Relaxed structures: I-4 BAsO4(100) on F-43m InSb(100)

3 cells of BAsO4(100) on 4 of InSb(100), with [001] along [001]; the film is strained by −2.1% and −4.1% in the plane and +2.4% along its normal. The learned potential PET-MAD placed the film on the substrate, for up to three pairs of terminations. DFT then relaxed up to 6 Å on each side of the interface, with the rest of the substrate held and the rest of the film rigid, and the same atoms of each slab alone.

The interface (27 As, 27 B, 28 In, 108 O and 28 Sb atoms), relaxed in r2SCAN+rVV10:
218
Lattice="4.6157 4.6157 0 -9.2313 9.2313 0 0 0 57.6" pbc="T T F"
Sb 0.006 2.305 6.572
Sb -4.61 6.92 6.572
In 0.005 0.554 8.68
In 0.006 4.045 8.684
In -4.611 5.17 8.68
In -4.609 8.661 8.684
Sb -2.301 4.619 10.208
Sb 2.311 4.62 10.21
Sb -6.917 9.235 10.208
Sb -2.305 9.236 10.21
In -2.288 6.929 11.868
In 2.287 6.929 11.867
In -6.903 11.545 11.868
In -2.329 11.545 11.867
Sb 0 2.308 13.49
Sb -4.616 6.923 13.49
Sb 0 6.923 13.49
Sb -4.616 11.539 13.49
In 0 0 15.122
In -4.616 4.616 15.122
In 0 4.616 15.122
In -4.616 9.231 15.122
Sb -2.308 4.616 16.754
Sb 2.308 4.616 16.754
Sb -6.923 9.231 16.754
Sb -2.308 9.231 16.754
In -2.308 2.308 18.386
In 2.308 2.308 18.386
In -6.923 6.923 18.386
In -2.308 6.924 18.386
Sb 0 2.308 20.018
Sb -4.616 6.923 20.018
Sb 0 6.923 20.018
Sb -4.616 11.539 20.018
In 0 0 21.65
In -4.616 4.616 21.65
In 0 4.616 21.65
In -4.616 9.231 21.65
Sb -2.308 4.616 23.282
Sb 2.308 4.616 23.282
Sb -6.923 9.231 23.282
Sb -2.308 9.231 23.282
In 2.17 2.328 24.895
In -6.878 6.907 24.897
In -2.11 6.899 24.859
In -2.168 2.294 25.045
Sb -4.638 11.879 26.349
Sb -4.461 7.276 26.355
Sb 0.001 6.62 26.677
Sb 0.103 2.581 26.835
In -8.244 9.353 27.894
In -4.492 9.684 27.952
In -0.95 8.775 28.173
In -1.67 4.662 28.284
Sb -4.269 6.408 29.049
O -2.75 9.262 28.993
Sb -6.29 8.5 29.737
O -6.821 11.388 30.155
O -0.463 5.06 30.325
O -0.577 7.807 30.829
O 2.494 4.803 30.889
O -3.801 10.901 30.868
As -3.471 9.166 31.154
As 2.705 3.146 31.382
As -0.295 6.22 31.442
B -0.705 8.85 31.772
B 2.413 5.725 31.886
O -1.786 9.588 31.885
B -3.86 11.755 31.906
O 1.28 6.421 32.17
O -4.977 12.507 32.169
O -4.213 4.417 32.605
O -1.087 1.357 32.655
O -7.367 7.399 32.713
O 1.72 3.2 32.796
O -1.298 6.295 32.82
O -4.262 9.423 32.838
O -4.312 7.072 33.009
O -1.245 3.977 33.065
O -7.423 10.109 33.056
B -4.402 8.383 33.739
B 1.719 2.142 33.791
B -1.382 5.235 33.814
As -4.131 5.625 33.822
As -1 2.538 33.888
As -7.18 8.644 33.852
O -2.632 5.365 34.545
O -5.671 8.439 34.532
O 0.491 2.288 34.6
O -0.318 5.22 34.832
O -3.379 8.271 34.84
O -6.44 11.383 34.801
O -2.134 2.452 35.116
O -5.224 5.531 35.094
O -8.279 8.615 35.127
O 2.586 4.743 35.332
O -0.48 7.823 35.327
O -3.565 10.896 35.338
As 2.823 3.251 36.083
B 2.459 5.97 36.103
As -0.258 6.344 36.091
B -0.621 9.061 36.093
As -3.337 9.402 36.079
B -3.691 12.129 36.096
O 1.226 6.119 36.844
O -1.851 9.196 36.844
O -4.928 12.273 36.844
O -1.092 1.363 37.101
O -4.17 4.441 37.101
O -7.247 7.518 37.101
O 1.731 3.209 37.371
O -1.346 6.286 37.371
O -4.423 9.363 37.371
O -1.241 3.977 37.594
O -4.318 7.054 37.594
O -7.395 10.131 37.594
B 1.696 2.131 38.363
As -1.027 2.489 38.358
B -1.381 5.208 38.363
As -4.104 5.566 38.358
B -4.458 8.286 38.363
As -7.181 8.643 38.358
O 0.457 2.273 39.12
O -2.62 5.35 39.12
O -5.697 8.427 39.12
O -0.323 5.21 39.377
O -3.4 8.287 39.377
O -6.477 11.364 39.377
O -2.115 2.44 39.647
O -5.192 5.517 39.647
O -8.269 8.594 39.647
O 2.606 4.746 39.87
O -0.472 7.823 39.87
O -3.549 10.9 39.87
As 2.819 3.258 40.634
B 2.465 5.978 40.639
As -0.258 6.336 40.634
B -0.612 9.055 40.639
As -3.335 9.413 40.634
B -3.689 12.132 40.639
O 1.226 6.119 41.396
O -1.851 9.196 41.396
O -4.928 12.273 41.396
O -1.092 1.363 41.653
O -4.17 4.441 41.653
O -7.247 7.518 41.653
O 1.731 3.209 41.923
O -1.346 6.286 41.923
O -4.423 9.363 41.923
O -1.241 3.977 42.146
O -4.318 7.054 42.146
O -7.395 10.131 42.146
B 1.696 2.131 42.915
As -1.027 2.489 42.91
B -1.381 5.208 42.915
As -4.104 5.566 42.91
B -4.458 8.286 42.915
As -7.181 8.643 42.91
O 0.457 2.273 43.672
O -2.62 5.35 43.672
O -5.697 8.427 43.672
O -0.323 5.21 43.929
O -3.4 8.287 43.929
O -6.477 11.364 43.929
O -2.115 2.44 44.199
O -5.192 5.517 44.199
O -8.269 8.594 44.199
O 2.606 4.746 44.422
O -0.472 7.823 44.422
O -3.549 10.9 44.422
As 2.819 3.258 45.186
B 2.465 5.978 45.191
As -0.258 6.336 45.186
B -0.612 9.055 45.191
As -3.335 9.413 45.186
B -3.689 12.132 45.191
O 1.23 6.108 45.944
O -1.847 9.185 45.944
O -4.924 12.262 45.944
O -1.071 1.368 46.192
O -4.148 4.445 46.192
O -7.225 7.522 46.192
O 1.712 3.218 46.462
O -1.366 6.295 46.462
O -4.443 9.372 46.462
O -1.212 3.994 46.73
O -4.289 7.071 46.73
O -7.367 10.148 46.73
As -0.99 2.491 47.439
As -4.067 5.568 47.439
As -7.144 8.645 47.439
B 1.732 2.164 47.492
B -1.345 5.241 47.492
B -4.422 8.318 47.492
O 0.468 2.262 48.229
O -2.609 5.339 48.229
O -5.686 8.416 48.229
O -0.289 5.325 48.475
O -3.366 8.402 48.475
O -6.443 11.479 48.475
O -2.176 2.401 48.669
O -5.253 5.478 48.669
O -8.331 8.555 48.669
O 2.859 4.777 49.215
O -0.218 7.854 49.215
O -3.296 10.931 49.215
B 2.17 5.91 49.459
B -0.908 8.988 49.459
B -3.985 12.065 49.459
As 2.656 3.174 49.926
As -0.421 6.251 49.926
As -3.498 9.328 49.926
O 1.223 6.025 50.441
O -1.854 9.102 50.441
O -4.931 12.179 50.441
O 1.493 2.966 51
O -1.584 6.043 51
O -4.661 9.12 51

The strained slab of I-4 BAsO4(100) alone (27 As, 27 B and 108 O atoms), relaxed in r2SCAN+rVV10:
162
Lattice="4.6157 4.6157 0 -9.2313 9.2313 0 0 0 34.56" pbc="T T F"
O -0.454 4.809 6.933
O -3.531 7.886 6.934
O -6.609 10.963 6.933
O 2.58 4.526 7.493
O -0.497 7.603 7.493
O -3.574 10.681 7.493
As 2.832 2.891 8.006
As -0.245 5.968 8.006
As -3.322 9.046 8.007
B 2.474 5.471 8.474
B -0.603 8.549 8.474
B -3.681 11.626 8.474
O 1.352 6.177 8.733
O -1.725 9.254 8.734
O -4.803 12.332 8.734
O -1.027 1.114 9.265
O -4.104 4.191 9.266
O -7.181 7.268 9.265
O 1.893 3.004 9.457
O -1.183 6.081 9.457
O -4.261 9.159 9.457
O -1.167 3.756 9.692
O -4.244 6.833 9.693
O -7.322 9.91 9.692
B 1.811 1.946 10.426
B -1.267 5.023 10.426
B -4.345 8.1 10.426
As -0.936 2.303 10.486
As -4.013 5.38 10.486
As -7.09 8.457 10.486
O 0.564 2.078 11.198
O -2.513 5.155 11.198
O -5.591 8.232 11.199
O -0.212 4.998 11.466
O -3.289 8.075 11.466
O -6.366 11.152 11.466
O -2.048 2.23 11.744
O -5.125 5.307 11.744
O -8.202 8.384 11.744
O 2.675 4.527 11.972
O -0.402 7.604 11.972
O -3.479 10.681 11.971
As 2.907 3.04 12.725
B 2.546 5.76 12.736
As -0.17 6.117 12.725
B -0.531 8.837 12.736
As -3.248 9.194 12.725
B -3.608 11.914 12.736
O 1.313 5.904 13.484
O -1.764 8.981 13.484
O -4.841 12.058 13.484
O -1.006 1.148 13.741
O -4.083 4.225 13.741
O -7.16 7.303 13.741
O 1.818 2.994 14.011
O -1.259 6.071 14.011
O -4.336 9.148 14.011
O -1.154 3.762 14.234
O -4.231 6.839 14.234
O -7.308 9.916 14.234
B 1.783 1.916 15.003
As -0.94 2.274 14.998
B -1.294 4.993 15.003
As -4.017 5.351 14.998
B -4.371 8.07 15.003
As -7.094 8.428 14.998
O 0.544 2.057 15.76
O -2.533 5.135 15.76
O -5.61 8.212 15.76
O -0.236 4.995 16.017
O -3.313 8.072 16.017
O -6.39 11.149 16.017
O -2.028 2.224 16.287
O -5.105 5.301 16.287
O -8.182 8.379 16.287
O 2.692 4.531 16.51
O -0.385 7.608 16.51
O -3.462 10.685 16.51
As 2.906 3.043 17.274
B 2.552 5.763 17.279
As -0.171 6.12 17.274
B -0.525 8.84 17.279
As -3.248 9.197 17.274
B -3.602 11.917 17.279
O 1.313 5.904 18.036
O -1.764 8.981 18.036
O -4.841 12.058 18.036
O -1.006 1.148 18.293
O -4.083 4.225 18.293
O -7.16 7.303 18.293
O 1.818 2.994 18.563
O -1.259 6.071 18.563
O -4.336 9.148 18.563
O -1.154 3.762 18.786
O -4.231 6.839 18.786
O -7.308 9.916 18.786
B 1.783 1.916 19.555
As -0.94 2.274 19.55
B -1.294 4.993 19.555
As -4.017 5.351 19.55
B -4.371 8.07 19.555
As -7.094 8.428 19.55
O 0.544 2.057 20.312
O -2.533 5.135 20.312
O -5.61 8.212 20.312
O -0.236 4.995 20.569
O -3.313 8.072 20.569
O -6.39 11.149 20.569
O -2.028 2.224 20.839
O -5.105 5.301 20.839
O -8.182 8.379 20.839
O 2.692 4.531 21.062
O -0.385 7.608 21.062
O -3.462 10.685 21.062
As 2.906 3.043 21.826
B 2.552 5.763 21.831
As -0.171 6.12 21.826
B -0.525 8.84 21.831
As -3.248 9.197 21.826
B -3.602 11.917 21.831
O 1.317 5.893 22.584
O -1.76 8.97 22.584
O -4.837 12.047 22.584
O -0.984 1.153 22.832
O -4.061 4.23 22.832
O -7.138 7.307 22.832
O 1.798 3.003 23.102
O -1.279 6.08 23.102
O -4.356 9.157 23.102
O -1.125 3.779 23.37
O -4.202 6.856 23.37
O -7.28 9.933 23.37
B 1.819 1.949 24.132
As -0.903 2.276 24.079
B -1.258 5.026 24.132
As -3.98 5.353 24.079
B -4.335 8.103 24.132
As -7.057 8.43 24.079
O 0.555 2.046 24.869
O -2.522 5.123 24.869
O -5.599 8.201 24.869
O -0.202 5.11 25.115
O -3.279 8.187 25.115
O -6.356 11.264 25.115
O -2.09 2.185 25.309
O -5.167 5.262 25.309
O -8.244 8.339 25.309
O 2.946 4.561 25.855
O -0.132 7.638 25.855
O -3.209 10.716 25.855
B 2.256 5.695 26.099
B -0.821 8.772 26.099
B -3.898 11.849 26.099
As 2.743 2.959 26.566
As -0.334 6.036 26.566
As -3.411 9.113 26.566
O 1.31 5.81 27.081
O -1.767 8.887 27.081
O -4.844 11.964 27.081
O 1.58 2.75 27.64
O -1.497 5.828 27.64
O -4.574 8.905 27.64

The interface (27 As, 27 B, 28 In, 108 O and 28 Sb atoms), relaxed in r2SCAN+rVV10:
218
Lattice="4.6157 4.6157 0 -9.2313 9.2313 0 0 0 57.6" pbc="T T F"
Sb -0.364 2.307 7.259
Sb -4.979 6.922 7.259
In -2.288 6.902 7.284
Sb 0.401 6.923 7.261
In -6.904 11.518 7.284
Sb -4.214 11.539 7.261
In -4.61 4.614 8.956
In 0.002 4.613 8.954
In -9.226 9.23 8.956
In -4.613 9.229 8.954
Sb -2.303 4.629 10.613
Sb 2.312 4.602 10.61
Sb -6.919 9.244 10.613
Sb -2.304 9.218 10.61
In -2.308 2.308 12.227
In 2.308 2.308 12.227
In -6.923 6.923 12.227
In -2.308 6.924 12.227
Sb 0 2.308 13.858
Sb -4.616 6.923 13.858
Sb 0 6.923 13.858
Sb -4.616 11.539 13.858
In 0 0 15.49
In -4.616 4.616 15.49
In 0 4.616 15.49
In -4.616 9.231 15.49
Sb -2.308 4.616 17.122
Sb 2.308 4.616 17.122
Sb -6.923 9.231 17.122
Sb -2.308 9.231 17.122
In -2.308 2.308 18.754
In 2.308 2.308 18.754
In -6.923 6.923 18.754
In -2.308 6.924 18.754
Sb 0 2.308 20.386
Sb -4.616 6.923 20.386
Sb 0 6.923 20.386
Sb -4.616 11.539 20.386
In 0 0 22.018
In -4.616 4.616 22.018
In 0 4.616 22.018
In -4.616 9.231 22.018
Sb -2.291 4.607 23.629
Sb 2.301 4.588 23.65
Sb -2.323 9.206 23.628
Sb -6.918 9.243 23.653
In -2.238 2.296 25.269
In 2.287 2.302 25.349
In -2.331 6.903 25.291
In -2.32 11.519 25.256
Sb 0.046 7.367 26.888
Sb -4.657 6.471 26.987
Sb -4.594 11.874 26.986
Sb -0.017 1.986 27.108
In -0.036 4.699 27.344
In -4.575 9.166 27.316
O -3.667 8.536 29.53
O -0.592 5.171 29.738
O -6.664 11.376 29.706
O 2.471 4.962 30.187
O -0.666 8.052 30.224
O -3.646 11.212 30.238
As 2.77 3.344 30.743
As -0.337 6.428 30.722
As -3.398 9.584 30.738
B 2.394 5.937 31.143
B -0.697 9.015 31.196
B -3.747 12.156 31.218
O 1.28 6.671 31.374
O -1.801 9.747 31.47
O -4.875 12.844 31.486
O -1.117 1.571 31.948
O -4.182 4.646 31.962
O -7.242 7.761 32.002
O 1.817 3.475 32.185
O -1.248 6.529 32.186
O -4.358 9.623 32.172
O -1.247 4.204 32.409
O -4.306 7.295 32.401
O -7.387 10.378 32.414
B 1.731 2.411 33.146
B -4.409 8.557 33.146
As -1.02 2.744 33.19
B -1.34 5.463 33.151
As -4.087 5.833 33.195
As -7.146 8.939 33.23
O 0.478 2.521 33.908
O -2.591 5.599 33.914
O -5.645 8.689 33.933
O -0.287 5.441 34.187
O -3.344 8.541 34.167
O -6.448 11.607 34.187
O -2.129 2.676 34.451
O -5.2 5.759 34.453
O -8.269 8.851 34.475
O 2.606 4.978 34.686
O -0.472 8.054 34.685
O -3.55 11.139 34.685
As 2.836 3.494 35.444
As -0.242 6.567 35.442
As -3.318 9.651 35.44
B 2.475 6.211 35.451
B -0.601 9.287 35.451
B -3.678 12.37 35.455
O 1.243 6.355 36.199
O -1.835 9.432 36.199
O -4.912 12.51 36.199
O -1.076 1.6 36.456
O -4.154 4.677 36.456
O -7.231 7.754 36.456
O 1.747 3.445 36.726
O -1.33 6.522 36.726
O -4.407 9.599 36.726
O -1.225 4.213 36.949
O -4.302 7.29 36.949
O -7.379 10.368 36.949
B 1.712 2.368 37.718
As -1.011 2.726 37.714
B -1.365 5.445 37.718
As -4.088 5.803 37.714
B -4.442 8.522 37.718
As -7.165 8.88 37.714
O 0.473 2.509 38.475
O -2.604 5.586 38.475
O -5.681 8.663 38.475
O -0.307 5.446 38.732
O -3.384 8.523 38.732
O -6.461 11.6 38.732
O -2.099 2.676 39.002
O -5.176 5.753 39.002
O -8.253 8.83 39.002
O 2.621 4.983 39.225
O -0.456 8.06 39.225
O -3.533 11.137 39.225
As 2.835 3.495 39.989
B 2.481 6.214 39.994
As -0.242 6.572 39.989
B -0.596 9.291 39.994
As -3.319 9.649 39.989
B -3.673 12.368 39.994
O 1.243 6.355 40.751
O -1.835 9.432 40.751
O -4.912 12.51 40.751
O -1.076 1.6 41.008
O -4.154 4.677 41.008
O -7.231 7.754 41.008
O 1.747 3.445 41.278
O -1.33 6.522 41.278
O -4.407 9.599 41.278
O -1.225 4.213 41.501
O -4.302 7.29 41.501
O -7.379 10.368 41.501
B 1.712 2.368 42.27
As -1.011 2.726 42.266
B -1.365 5.445 42.27
As -4.088 5.803 42.266
B -4.442 8.522 42.27
As -7.165 8.88 42.266
O 0.473 2.509 43.027
O -2.604 5.586 43.027
O -5.681 8.663 43.027
O -0.307 5.446 43.284
O -3.384 8.523 43.284
O -6.461 11.6 43.284
O -2.099 2.676 43.554
O -5.176 5.753 43.554
O -8.253 8.83 43.554
O 2.621 4.983 43.777
O -0.456 8.06 43.777
O -3.533 11.137 43.777
As 2.835 3.495 44.542
B 2.481 6.214 44.546
As -0.242 6.572 44.542
B -0.596 9.291 44.546
As -3.319 9.649 44.542
B -3.673 12.368 44.546
O 1.246 6.345 45.299
O -1.831 9.422 45.299
O -4.908 12.499 45.299
O -1.055 1.605 45.547
O -4.132 4.682 45.547
O -7.209 7.759 45.547
O 1.728 3.454 45.817
O -1.35 6.532 45.817
O -4.427 9.609 45.817
O -1.196 4.231 46.086
O -4.273 7.308 46.086
O -7.351 10.385 46.086
B 1.748 2.4 46.847
As -0.974 2.728 46.794
B -1.329 5.477 46.847
As -4.051 5.805 46.794
B -4.406 8.554 46.847
As -7.128 8.882 46.794
O 0.484 2.498 47.585
O -2.593 5.575 47.585
O -5.67 8.652 47.585
O -0.273 5.561 47.831
O -3.35 8.638 47.831
O -6.427 11.716 47.831
O -2.16 2.637 48.024
O -5.237 5.714 48.024
O -8.315 8.791 48.024
O 2.875 5.013 48.57
O -0.203 8.09 48.57
O -3.28 11.167 48.57
B 2.186 6.147 48.814
B -0.892 9.224 48.814
B -3.969 12.301 48.814
As 2.672 3.41 49.282
As -0.405 6.488 49.282
As -3.482 9.565 49.282
O 1.239 6.262 49.796
O -1.838 9.339 49.796
O -4.915 12.416 49.796
O 1.509 3.202 50.355
O -1.568 6.279 50.355
O -4.645 9.356 50.355
